Relaxed structures from a DFT study of Se on P's site at the antiphase boundary on (110) in GaP (F-43m); after sliding sideways from the ideal structure

They can include metastable forms, forms that only their symmetry keeps from distorting, and reference structures, such as a clean host or a free molecule. Many lattices were held, and may come from another functional. Learned potentials proposed many of the starting structures, and made any amorphous part.

A periodic cell with the fault and a point defect at one site (108 Ga, 107 P and 1 Se atoms, charge +1), relaxed in r2SCAN:
216
Lattice="0 10.9329 0 -11.5961 0 0 0 0 34.8195" pbc="T T T"
Ga -5.793 2.946 0.937
Ga -1.931 2.946 0.937
Ga -9.66 2.953 0.917
P -11.594 4.312 0.931
P -7.726 4.312 0.93
P -3.862 4.311 0.929
Ga -9.66 8.414 0.941
Ga -5.792 8.413 0.938
Ga -1.932 8.413 0.938
P -11.594 9.777 0.93
P -7.726 9.777 0.93
P -3.862 9.778 0.929
Ga -7.711 0.21 2.842
Ga -3.863 0.202 2.85
Ga -0.014 0.21 2.842
Ga -7.723 5.691 2.838
Ga -3.863 5.672 2.847
Ga -0.003 5.691 2.838
P -9.661 1.561 2.864
P -5.789 1.578 2.889
P -1.936 1.578 2.889
P -9.661 7.048 2.895
P -5.789 7.046 2.889
P -1.936 7.046 2.889
Ga -9.662 3.068 4.66
Ga -5.786 2.955 4.815
Ga -1.941 2.955 4.816
P -7.707 4.34 4.778
P -3.864 4.324 4.781
P -0.021 4.339 4.778
Ga -9.662 8.414 4.836
Ga -5.786 8.41 4.828
Ga -1.941 8.411 4.829
P -7.727 9.776 4.765
P -3.864 9.785 4.782
P 0 9.776 4.765
Se -9.663 1.511 6.747
Ga -3.865 0.077 6.8
P -5.781 1.524 6.756
P -1.95 1.524 6.756
Ga -3.865 5.549 6.801
Ga -11.595 5.557 6.805
Ga -7.732 5.558 6.806
P -9.664 6.973 6.761
P -5.797 6.971 6.76
P -1.933 6.971 6.76
Ga -7.584 10.915 6.807
Ga -0.145 10.915 6.807
P -5.796 2.586 8.695
P -1.937 2.586 8.695
Ga -7.706 4.027 8.661
Ga -3.866 4.013 8.653
Ga -0.027 4.027 8.662
P -9.665 8.047 8.692
P -5.791 8.045 8.692
P -1.942 8.044 8.692
Ga -7.729 9.445 8.699
Ga -0.004 9.445 8.699
Ga -3.866 9.476 8.657
P -9.665 2.639 8.786
Ga -5.794 1.138 10.623
Ga -1.942 1.137 10.624
Ga -9.666 6.604 10.628
Ga -5.793 6.603 10.626
Ga -1.943 6.603 10.626
Ga -9.666 1.117 10.659
P -7.731 5.249 10.674
P -3.868 5.238 10.667
P -0.005 5.249 10.674
P -7.727 10.709 10.678
P -3.868 10.706 10.666
P -0.008 10.709 10.678
P -9.667 2.527 12.561
P -5.801 2.52 12.55
P -1.937 2.52 12.55
Ga -7.729 3.887 12.599
Ga -3.869 3.886 12.597
Ga -0.008 3.887 12.599
P -9.667 7.987 12.553
P -5.799 7.986 12.552
P -1.939 7.986 12.552
Ga -7.732 9.347 12.604
Ga -0.005 9.347 12.604
Ga -3.869 9.354 12.598
Ga -9.668 1.151 14.508
Ga -5.802 1.153 14.502
Ga -1.938 1.153 14.502
P -7.734 5.255 14.512
P -3.87 5.254 14.511
P -0.005 5.256 14.512
Ga -9.668 6.618 14.503
Ga -5.801 6.619 14.503
Ga -1.938 6.619 14.503
P -7.734 10.722 14.513
P -3.87 10.722 14.511
P -0.005 10.722 14.513
P -9.668 2.522 16.437
P -5.802 2.521 16.434
P -1.937 2.521 16.434
Ga -7.734 3.887 16.441
Ga -3.87 3.887 16.44
Ga -0.005 3.887 16.441
P -9.668 7.987 16.434
P -5.802 7.988 16.435
P -1.938 7.988 16.435
Ga -7.735 9.353 16.441
Ga -3.87 9.354 16.44
Ga -0.005 9.353 16.441
Ga -9.668 1.154 18.381
Ga -5.802 1.155 18.379
Ga -1.937 1.155 18.379
P -7.735 5.258 18.357
P -3.87 5.257 18.357
P -0.004 5.258 18.357
Ga -9.668 6.621 18.379
Ga -5.802 6.621 18.379
Ga -1.937 6.621 18.379
P -7.735 10.724 18.357
P -3.87 10.724 18.357
P -0.004 10.724 18.357
P -9.667 2.524 20.318
P -5.801 2.524 20.317
P -1.936 2.524 20.317
Ga -7.734 3.889 20.28
Ga -3.869 3.889 20.28
Ga -0.003 3.889 20.28
P -9.667 7.99 20.317
P -5.801 7.99 20.317
P -1.936 7.99 20.317
Ga -7.734 9.355 20.281
Ga -3.869 9.355 20.28
Ga -0.003 9.355 20.28
P -7.733 5.249 22.197
P -3.868 5.249 22.197
P -0.002 5.249 22.197
P -7.733 10.715 22.197
P -3.868 10.715 22.197
P -0.002 10.715 22.197
Ga -9.666 1.14 22.253
Ga -5.8 1.14 22.253
Ga -1.935 1.14 22.253
Ga -9.666 6.606 22.253
Ga -5.8 6.606 22.253
Ga -1.935 6.606 22.253
P -9.665 2.595 24.167
P -5.8 2.595 24.168
P -1.934 2.595 24.168
Ga -7.732 4.011 24.207
Ga -3.867 4.011 24.207
Ga -0.002 4.011 24.207
P -9.665 8.061 24.168
P -5.8 8.061 24.168
P -1.934 8.061 24.168
Ga -7.732 9.477 24.207
Ga -3.867 9.477 24.207
Ga -0.002 9.477 24.207
Ga -7.731 0.092 26.05
Ga -3.866 0.092 26.05
Ga -0.001 0.092 26.05
Ga -7.731 5.558 26.05
Ga -3.866 5.558 26.05
Ga -0.001 5.558 26.05
P -9.664 1.508 26.09
P -5.799 1.508 26.091
P -1.933 1.508 26.091
P -9.664 6.974 26.091
P -5.799 6.974 26.091
P -1.933 6.974 26.091
Ga -9.662 2.963 28.003
Ga -5.797 2.963 28.004
Ga -1.932 2.963 28.004
Ga -9.662 8.429 28.005
Ga -5.797 8.429 28.004
Ga -1.932 8.429 28.004
P -7.73 4.321 28.062
P -3.864 4.32 28.062
P 0.001 4.321 28.062
P -7.73 9.787 28.062
P -3.864 9.787 28.062
P 0.001 9.787 28.062
P -9.661 1.578 29.94
P -5.796 1.579 29.942
P -1.93 1.579 29.942
P -9.661 7.046 29.943
P -5.796 7.045 29.942
P -1.931 7.045 29.942
Ga -11.594 0.214 29.977
Ga -7.728 0.214 29.977
Ga -3.863 0.214 29.978
Ga -11.594 5.681 29.977
Ga -7.728 5.681 29.977
Ga -3.863 5.681 29.977
Ga -9.66 2.949 31.874
Ga -5.795 2.948 31.878
Ga -1.929 2.948 31.878
P -11.593 4.312 31.903
P -7.727 4.312 31.903
P -3.862 4.312 31.903
Ga -9.66 8.414 31.88
Ga -5.794 8.414 31.878
Ga -1.93 8.414 31.879
P -11.593 9.777 31.903
P -7.727 9.778 31.903
P -3.862 9.779 31.903
Ga -11.594 0.213 33.819
Ga -7.725 0.213 33.819
Ga -3.861 0.215 33.82
P -9.66 1.577 33.817
P -5.794 1.58 33.825
P -1.929 1.58 33.825
Ga -11.593 5.682 33.819
Ga -7.727 5.682 33.819
Ga -3.861 5.681 33.819
P -9.66 7.047 33.828
P -5.794 7.047 33.825
P -1.929 7.047 33.825

A periodic cell with the fault and a point defect at one site (108 Ga, 107 P and 1 Se atoms, charge +1), relaxed in r2SCAN:
216
Lattice="0 10.9329 0 -11.5961 0 0 0 0 34.8195" pbc="T T T"
Ga -9.649 2.941 0.938
Ga -5.797 2.933 0.944
Ga -1.945 2.942 0.938
P -7.725 4.306 0.928
P -3.87 4.306 0.929
P 0.001 4.294 0.919
Ga -9.658 8.416 0.935
Ga -5.797 8.401 0.943
Ga -1.936 8.416 0.934
P -11.595 9.775 0.934
P -7.725 9.773 0.931
P -3.869 9.773 0.931
Ga 0.001 5.768 2.73
Ga -7.722 5.668 2.842
Ga -3.872 5.668 2.842
Ga -7.719 0.194 2.853
Ga -3.876 0.194 2.854
Ga 0.001 0.195 2.86
P -9.66 1.563 2.884
P -5.797 1.576 2.901
P -1.934 1.563 2.884
P -5.797 7.042 2.901
P -9.644 7.055 2.899
P -1.951 7.055 2.899
Ga -9.53 2.861 4.844
Ga -5.798 2.948 4.842
Ga -2.065 2.861 4.844
P -7.717 4.338 4.789
P -3.879 4.337 4.789
Se 0 4.31 4.776
Ga -9.663 8.435 4.84
Ga -5.798 8.419 4.84
Ga -1.933 8.434 4.84
P -7.727 9.785 4.786
P -3.868 9.785 4.786
P 0 9.786 4.788
Ga -7.718 0.074 6.808
Ga -3.879 0.074 6.808
Ga -0.001 0.071 6.808
P -9.663 1.489 6.782
P -5.799 1.509 6.764
P -1.934 1.489 6.781
Ga -7.725 5.553 6.821
Ga -3.873 5.553 6.821
P -9.649 6.988 6.763
P -5.799 6.977 6.764
P -1.949 6.988 6.763
Ga -0.001 5.622 6.93
P -9.656 2.59 8.696
P -5.799 2.589 8.693
P -1.943 2.59 8.695
Ga -7.725 4.011 8.664
Ga -3.874 4.012 8.664
Ga -0.001 3.979 8.686
P -9.664 8.063 8.696
P -5.799 8.055 8.694
P -1.935 8.063 8.696
Ga -7.727 9.477 8.664
Ga -3.872 9.477 8.664
Ga -0.001 9.479 8.667
Ga -9.664 1.138 10.628
Ga -5.8 1.142 10.623
Ga -1.936 1.138 10.627
Ga -9.661 6.608 10.623
Ga -5.8 6.608 10.622
Ga -1.937 6.608 10.623
P -7.731 5.248 10.668
P -3.868 5.248 10.668
P -0.001 5.25 10.669
P -7.731 10.715 10.667
P -3.868 10.715 10.667
P -0.002 10.716 10.669
P -9.664 2.527 12.549
P -5.8 2.526 12.548
P -1.935 2.527 12.549
P -9.665 7.993 12.548
P -5.8 7.993 12.548
P -1.934 7.993 12.548
Ga -7.731 3.892 12.596
Ga -3.868 3.892 12.595
Ga -0.001 3.89 12.598
Ga -7.732 9.358 12.595
Ga -3.867 9.358 12.595
Ga -0.002 9.357 12.596
Ga -9.665 1.157 14.499
Ga -5.8 1.158 14.498
Ga -1.934 1.158 14.498
P -7.732 5.261 14.509
P -3.867 5.261 14.509
P -0.001 5.261 14.509
Ga -9.664 6.625 14.498
Ga -5.799 6.625 14.498
Ga -1.934 6.625 14.498
P -7.732 10.727 14.509
P -3.867 10.727 14.509
P -0.002 10.727 14.51
P -9.664 2.526 16.432
P -5.799 2.526 16.432
P -1.934 2.526 16.432
Ga -7.732 3.892 16.437
Ga -3.867 3.892 16.436
Ga -0.001 3.892 16.437
P -9.665 7.993 16.432
P -5.799 7.993 16.432
P -1.934 7.993 16.432
Ga -7.732 9.358 16.437
Ga -3.867 9.358 16.437
Ga -0.001 9.358 16.437
Ga -9.664 1.159 18.375
Ga -5.799 1.159 18.375
Ga -1.933 1.159 18.375
P -7.731 5.261 18.355
P -3.866 5.261 18.355
P -0.001 5.261 18.355
Ga -9.664 6.625 18.375
Ga -5.799 6.625 18.375
Ga -1.933 6.625 18.375
P -7.731 10.728 18.355
P -3.866 10.728 18.355
P -0.001 10.728 18.355
P -9.664 2.527 20.316
P -5.799 2.526 20.316
P -1.933 2.527 20.316
Ga -7.731 3.891 20.277
Ga -3.866 3.891 20.277
Ga -0.001 3.891 20.277
P -9.664 7.993 20.315
P -5.799 7.993 20.315
P -1.933 7.993 20.315
Ga -7.731 9.358 20.277
Ga -3.866 9.357 20.277
Ga -0.001 9.357 20.277
Ga -9.664 1.141 22.25
Ga -5.799 1.141 22.25
Ga -1.933 1.141 22.25
P -3.866 5.25 22.196
P -7.732 5.25 22.196
P -0.001 5.25 22.196
Ga -9.664 6.608 22.25
Ga -5.799 6.607 22.25
Ga -1.933 6.607 22.25
P -7.732 10.716 22.196
P -3.866 10.716 22.196
P -0.001 10.716 22.196
P -9.664 2.595 24.167
P -5.799 2.595 24.167
P -1.934 2.595 24.167
Ga -7.732 4.011 24.205
Ga -3.866 4.011 24.204
Ga -0.001 4.011 24.204
P -9.665 8.061 24.167
P -5.799 8.061 24.167
P -1.934 8.061 24.167
Ga -7.732 9.477 24.205
Ga -3.866 9.477 24.205
Ga -0.001 9.477 24.205
Ga -7.732 0.091 26.048
Ga -3.866 0.091 26.048
Ga -0.001 0.091 26.048
Ga -7.732 5.557 26.048
Ga -3.867 5.557 26.048
Ga -0.001 5.557 26.047
P -9.664 1.507 26.09
P -5.799 1.507 26.09
P -1.934 1.507 26.09
P -9.665 6.974 26.09
P -5.799 6.974 26.09
P -1.934 6.973 26.09
Ga -9.664 2.961 28.003
Ga -5.799 2.961 28.003
Ga -1.934 2.961 28.003
Ga -9.664 8.428 28.003
Ga -5.799 8.427 28.003
Ga -1.934 8.427 28.002
P -7.732 4.319 28.061
P -3.866 4.319 28.061
P -0.001 4.318 28.061
P -7.732 9.785 28.061
P -3.866 9.785 28.061
P -0.001 9.785 28.061
P -9.664 1.575 29.942
P -5.799 1.576 29.942
P -1.933 1.575 29.942
P -9.664 7.043 29.942
P -5.799 7.043 29.942
P -1.933 7.043 29.942
Ga -7.731 0.211 29.977
Ga -3.866 0.211 29.977
Ga -0.001 0.211 29.977
Ga -7.731 5.678 29.976
Ga -3.866 5.678 29.976
Ga 0 5.678 29.975
Ga -9.662 2.943 31.878
Ga -5.798 2.943 31.879
Ga -1.934 2.943 31.878
P -7.73 4.307 31.902
P -3.865 4.307 31.902
P 0 4.305 31.9
Ga -9.663 8.41 31.878
Ga -5.798 8.41 31.879
Ga -1.932 8.411 31.878
P -7.731 9.774 31.903
P -3.865 9.774 31.903
P 0 9.774 31.905
Ga -7.728 0.208 33.819
Ga -3.867 0.208 33.82
Ga 0.001 0.209 33.822
P -9.662 1.574 33.827
P -5.797 1.575 33.826
P -1.932 1.575 33.827
Ga -11.595 5.679 33.808
Ga -7.728 5.675 33.817
Ga -3.866 5.676 33.817
P -9.661 7.042 33.827
P -5.797 7.041 33.826
P -1.933 7.042 33.827

A periodic cell with the fault and a point defect at one site (108 Ga, 107 P and 1 Se atoms, charge +1), relaxed in r2SCAN:
216
Lattice="0 10.9329 0 -11.5961 0 0 0 0 34.8195" pbc="T T T"
Ga -9.662 3.028 0.817
Ga -5.788 2.934 0.939
Ga -1.941 2.934 0.938
P -7.712 4.32 0.936
P -3.864 4.308 0.937
P -0.017 4.32 0.936
Ga -5.786 8.391 0.948
Ga -1.943 8.391 0.948
P -7.728 9.759 0.917
P -3.865 9.772 0.936
P -0.001 9.759 0.917
Ga -9.662 8.392 0.952
Ga -7.602 0.113 2.861
Ga -0.124 0.113 2.861
Ga -3.863 0.193 2.864
Se -9.661 1.577 2.907
P -5.781 1.588 2.904
P -1.945 1.589 2.904
Ga -11.594 5.682 2.864
Ga -7.729 5.682 2.865
Ga -3.864 5.667 2.865
P -9.662 7.042 2.905
P -5.794 7.04 2.906
P -1.934 7.04 2.905
P -7.709 4.332 4.793
P -3.863 4.319 4.792
P -0.016 4.331 4.793
Ga -9.661 8.411 4.848
P -11.595 9.774 4.81
P -7.726 9.774 4.81
P -3.862 9.785 4.793
Ga -5.787 2.951 4.863
Ga -1.938 2.951 4.864
Ga -5.785 8.411 4.853
Ga -1.94 8.411 4.853
Ga -9.66 3.052 4.985
Ga -7.716 0.09 6.822
Ga -3.862 0.082 6.815
Ga -0.008 0.09 6.822
P -9.66 1.498 6.789
P -5.79 1.507 6.773
P -1.933 1.507 6.773
Ga -3.862 5.549 6.815
Ga -7.723 5.562 6.824
Ga -0.002 5.561 6.824
P -9.66 6.974 6.769
P -5.79 6.974 6.772
P -1.934 6.974 6.772
P -9.66 2.596 8.706
P -5.794 2.594 8.697
P -1.93 2.594 8.697
Ga -7.725 4.011 8.666
Ga -3.862 4.011 8.664
Ga 0.001 4.011 8.665
P -9.66 8.06 8.693
P -5.794 8.061 8.696
P -1.93 8.061 8.695
Ga -11.592 9.474 8.665
Ga -7.728 9.474 8.665
Ga -3.862 9.478 8.663
Ga -9.661 1.138 10.629
Ga -5.795 1.141 10.622
Ga -1.931 1.141 10.622
Ga -9.661 6.608 10.62
Ga -5.795 6.608 10.621
Ga -1.931 6.608 10.621
P -11.593 5.251 10.668
P -7.728 5.251 10.668
P -3.863 5.25 10.667
P -11.594 10.716 10.667
P -7.727 10.716 10.667
P -3.863 10.716 10.667
P -5.796 2.527 12.548
P -1.931 2.527 12.548
P -9.661 7.993 12.547
P -5.796 7.993 12.548
P -1.931 7.993 12.547
P -9.662 2.527 12.551
Ga -11.595 3.891 12.593
Ga -7.728 3.891 12.593
Ga -3.864 3.891 12.592
Ga -11.595 9.357 12.593
Ga -7.729 9.357 12.593
Ga -3.863 9.358 12.592
Ga -9.663 1.157 14.497
Ga -5.797 1.158 14.495
Ga -1.932 1.158 14.496
P -7.73 5.261 14.508
P -3.865 5.26 14.508
P 0.001 5.261 14.508
Ga -9.663 6.624 14.495
Ga -5.797 6.624 14.495
Ga -1.932 6.624 14.495
P -7.73 10.727 14.508
P -3.865 10.727 14.508
P 0.001 10.727 14.508
P -9.664 2.526 16.432
P -5.799 2.525 16.431
P -1.933 2.525 16.431
Ga -7.731 3.891 16.433
Ga -3.866 3.891 16.433
Ga -0.001 3.891 16.433
P -9.664 7.992 16.43
P -5.799 7.992 16.43
P -1.933 7.992 16.43
Ga -7.731 9.357 16.433
Ga -3.866 9.358 16.433
Ga -0.001 9.357 16.433
Ga -9.665 1.157 18.372
Ga -5.8 1.157 18.372
Ga -1.935 1.157 18.372
P -7.733 5.26 18.353
P -3.867 5.26 18.353
P -0.002 5.26 18.353
Ga -9.665 6.624 18.372
Ga -5.8 6.624 18.372
Ga -1.935 6.624 18.372
P -7.733 10.726 18.353
P -3.867 10.727 18.353
P -0.002 10.726 18.353
P -9.666 2.526 20.313
P -5.801 2.525 20.313
P -1.935 2.525 20.313
Ga -7.733 3.89 20.273
Ga -3.868 3.89 20.273
Ga -0.003 3.89 20.273
P -9.666 7.992 20.313
P -5.801 7.992 20.313
P -1.935 7.992 20.313
Ga -7.733 9.356 20.273
Ga -3.868 9.356 20.273
Ga -0.003 9.356 20.273
Ga -9.667 1.139 22.245
Ga -5.802 1.139 22.246
Ga -1.936 1.14 22.246
P -7.734 5.249 22.193
P -3.869 5.249 22.193
P -0.004 5.249 22.193
Ga -9.667 6.606 22.246
Ga -5.802 6.606 22.246
Ga -1.936 6.606 22.246
P -7.734 10.715 22.193
P -3.869 10.715 22.193
P -0.004 10.715 22.193
P -9.668 2.594 24.163
P -5.802 2.593 24.164
P -1.937 2.593 24.164
Ga -7.735 4.009 24.201
Ga -3.87 4.009 24.201
Ga -0.004 4.009 24.201
P -9.668 8.06 24.165
P -5.802 8.06 24.164
P -1.937 8.06 24.164
Ga -7.735 9.475 24.201
Ga -3.87 9.476 24.201
Ga -0.004 9.475 24.201
Ga -7.734 0.089 26.043
Ga -3.869 0.089 26.044
Ga -0.004 0.089 26.043
Ga -7.735 5.556 26.043
Ga -3.869 5.556 26.043
Ga -0.004 5.556 26.043
P -9.667 1.505 26.086
P -5.802 1.506 26.087
P -1.937 1.506 26.087
P -9.667 6.972 26.088
P -5.802 6.972 26.087
P -1.937 6.972 26.087
Ga -9.667 2.961 27.994
Ga -5.801 2.96 27.997
Ga -1.936 2.96 27.997
Ga -9.667 8.426 27.999
Ga -5.801 8.426 27.998
Ga -1.936 8.426 27.998
P -7.734 4.318 28.058
P -3.869 4.318 28.058
P -0.003 4.318 28.058
P -7.734 9.784 28.058
P -3.869 9.784 28.058
P -0.003 9.783 28.058
P -9.666 1.573 29.934
P -5.801 1.576 29.939
P -1.935 1.575 29.938
P -9.666 7.043 29.942
P -5.8 7.042 29.94
P -1.935 7.042 29.94
Ga -7.732 0.209 29.972
Ga -3.868 0.21 29.973
Ga -0.004 0.209 29.972
Ga -7.733 5.678 29.972
Ga -3.868 5.677 29.973
Ga -0.003 5.678 29.972
Ga -9.665 2.947 31.86
Ga -5.798 2.943 31.873
Ga -1.936 2.943 31.873
P -7.732 4.307 31.901
P -3.867 4.307 31.9
P -0.003 4.307 31.901
Ga -9.665 8.41 31.877
Ga -5.798 8.409 31.875
Ga -1.936 8.409 31.875
P -7.731 9.773 31.901
P -3.867 9.774 31.901
P -0.002 9.773 31.901
Ga -7.717 0.209 33.814
Ga -3.866 0.201 33.821
Ga -0.014 0.209 33.814
P -9.664 1.562 33.806
P -5.793 1.577 33.824
P -1.938 1.576 33.823
Ga -7.727 5.682 33.812
Ga -3.866 5.668 33.82
Ga -0.005 5.682 33.812
P -9.664 7.043 33.827
P -5.794 7.042 33.824
P -1.938 7.042 33.824

A periodic cell with the fault and a point defect at one site (108 Ga, 107 P and 1 Se atoms, charge +1), relaxed in r2SCAN:
216
Lattice="0 10.9329 0 -11.5961 0 0 0 0 34.8195" pbc="T T T"
P -7.716 4.32 0.942
P -3.878 4.321 0.942
Se 0 4.307 0.942
P -7.727 9.771 0.941
P -3.868 9.771 0.941
P 0 9.772 0.942
Ga -9.536 2.844 0.96
Ga -2.058 2.844 0.96
Ga -5.797 2.927 0.959
Ga -9.663 8.414 0.96
Ga -5.798 8.399 0.959
Ga -1.932 8.414 0.959
Ga -7.718 0.193 2.874
Ga -3.877 0.193 2.874
Ga 0 0.194 2.87
P -9.661 1.561 2.926
P -5.798 1.575 2.909
P -1.935 1.561 2.926
Ga -7.722 5.668 2.885
Ga -3.874 5.668 2.885
P -5.798 7.043 2.909
P -9.644 7.056 2.911
P -1.952 7.056 2.911
Ga 0 5.763 3.002
P -7.725 4.318 4.8
P -3.87 4.318 4.8
P 0 4.301 4.812
P -7.724 9.786 4.8
P -3.871 9.786 4.8
P 0 9.786 4.796
Ga -9.648 2.957 4.863
Ga -5.798 2.951 4.857
Ga -1.947 2.957 4.863
Ga -9.657 8.435 4.866
Ga -5.798 8.419 4.858
Ga -1.938 8.435 4.866
Ga -7.728 0.09 6.818
Ga -3.868 0.09 6.817
Ga 0 0.089 6.816
P -9.663 1.505 6.77
P -5.798 1.508 6.771
P -1.933 1.505 6.77
Ga -7.729 5.557 6.819
Ga -3.866 5.556 6.819
Ga 0.001 5.559 6.827
P -9.662 6.974 6.769
P -5.798 6.973 6.77
P -1.933 6.974 6.768
P -9.663 2.595 8.693
P -5.798 2.596 8.694
P -1.933 2.594 8.693
Ga -7.73 4.011 8.662
Ga -3.865 4.011 8.662
Ga 0 4.007 8.665
P -9.663 8.061 8.693
P -5.798 8.061 8.693
P -1.932 8.061 8.693
Ga -7.73 9.477 8.661
Ga -3.865 9.477 8.661
Ga 0 9.477 8.66
Ga -9.663 1.141 10.617
Ga -5.798 1.142 10.617
Ga -1.933 1.141 10.617
Ga -9.663 6.609 10.617
Ga -5.798 6.609 10.617
Ga -1.932 6.609 10.617
P -7.73 5.251 10.665
P -3.865 5.251 10.665
P 0 5.251 10.666
P -7.73 10.717 10.664
P -3.865 10.717 10.664
P 0 10.717 10.664
P -9.663 2.527 12.545
P -5.798 2.527 12.545
P -1.933 2.527 12.545
P -9.663 7.994 12.545
P -5.798 7.994 12.545
P -1.932 7.994 12.545
Ga -7.731 3.892 12.589
Ga -3.865 3.892 12.589
Ga 0 3.891 12.589
Ga -7.731 9.358 12.589
Ga -3.865 9.358 12.589
Ga 0 9.358 12.588
Ga -9.664 1.158 14.491
Ga -5.798 1.159 14.491
Ga -1.933 1.158 14.491
P -7.731 5.261 14.506
P -3.866 5.261 14.505
P 0 5.261 14.506
Ga -9.664 6.625 14.491
Ga -5.798 6.625 14.491
Ga -1.933 6.625 14.491
P -7.731 10.728 14.505
P -3.866 10.728 14.505
P 0 10.728 14.505
P -9.664 2.526 16.428
P -5.798 2.526 16.428
P -1.933 2.526 16.428
Ga -7.731 3.892 16.429
Ga -3.866 3.892 16.429
Ga 0 3.891 16.429
P -9.664 7.992 16.429
P -5.798 7.992 16.429
P -1.933 7.992 16.429
Ga -7.731 9.358 16.429
Ga -3.866 9.358 16.429
Ga 0 9.358 16.429
Ga -9.663 1.157 18.368
Ga -5.798 1.158 18.368
Ga -1.933 1.157 18.368
P -7.731 5.26 18.351
P -3.865 5.26 18.351
P 0 5.26 18.351
Ga -9.663 6.624 18.368
Ga -5.798 6.624 18.368
Ga -1.933 6.624 18.368
P -7.731 10.727 18.351
P -3.865 10.727 18.351
P 0 10.727 18.351
P -9.663 2.525 20.312
P -5.798 2.525 20.312
P -1.933 2.525 20.312
Ga -7.731 3.89 20.27
Ga -3.865 3.89 20.27
Ga 0 3.89 20.27
P -9.663 7.992 20.312
P -5.798 7.992 20.312
P -1.933 7.992 20.312
Ga -7.731 9.356 20.27
Ga -3.865 9.357 20.27
Ga 0 9.356 20.27
Ga -9.664 1.14 22.243
Ga -5.798 1.14 22.243
Ga -1.933 1.14 22.243
P -7.731 5.249 22.192
P -3.865 5.249 22.192
P 0 5.249 22.191
Ga -9.664 6.606 22.243
Ga -5.798 6.606 22.243
Ga -1.933 6.606 22.243
P -7.731 10.715 22.192
P -3.866 10.715 22.192
P 0 10.715 22.192
P -9.664 2.594 24.163
P -5.798 2.594 24.163
P -1.933 2.594 24.164
Ga -7.731 4.01 24.198
Ga -3.866 4.01 24.198
Ga 0 4.009 24.197
P -9.664 8.06 24.163
P -5.798 8.06 24.163
P -1.933 8.061 24.163
Ga -7.731 9.476 24.198
Ga -3.866 9.476 24.198
Ga 0 9.476 24.198
Ga -7.731 0.089 26.041
Ga -3.866 0.09 26.041
Ga 0 0.089 26.042
Ga -7.731 5.557 26.041
Ga -3.866 5.557 26.041
Ga 0 5.557 26.039
P -9.664 1.506 26.087
P -5.799 1.507 26.086
P -1.933 1.506 26.087
P -9.664 6.973 26.086
P -5.799 6.973 26.086
P -1.933 6.973 26.086
Ga -9.662 2.959 27.996
Ga -5.799 2.96 27.996
Ga -1.935 2.959 27.996
Ga -9.664 8.427 27.996
Ga -5.799 8.427 27.996
Ga -1.933 8.427 27.996
P -7.731 4.318 28.056
P -3.866 4.318 28.056
P -0.001 4.316 28.053
P -7.731 9.785 28.057
P -3.866 9.785 28.057
P 0 9.785 28.059
P -9.663 1.575 29.94
P -5.798 1.576 29.938
P -1.933 1.575 29.94
P -9.663 7.042 29.94
P -5.798 7.041 29.938
P -1.934 7.042 29.94
Ga -7.729 0.209 29.972
Ga -3.868 0.209 29.972
Ga 0 0.21 29.974
Ga -7.73 5.676 29.969
Ga -3.867 5.676 29.969
Ga 0 5.68 29.96
Ga -9.65 2.942 31.873
Ga -5.798 2.934 31.878
Ga -1.947 2.942 31.873
P -7.726 4.307 31.899
P -3.871 4.307 31.899
P 0 4.294 31.888
Ga -9.659 8.417 31.87
Ga -5.798 8.401 31.877
Ga -1.937 8.416 31.87
P -7.725 9.773 31.9
P -3.87 9.773 31.9
P 0 9.774 31.904
Ga 0 5.764 33.701
Ga -7.719 0.192 33.826
Ga -3.877 0.193 33.826
Ga 0 0.193 33.831
P -9.661 1.562 33.816
P -5.798 1.575 33.831
P -1.934 1.562 33.816
Ga -7.722 5.667 33.816
Ga -3.873 5.667 33.815
P -5.798 7.042 33.832
P -9.645 7.055 33.831
P -1.951 7.055 33.831
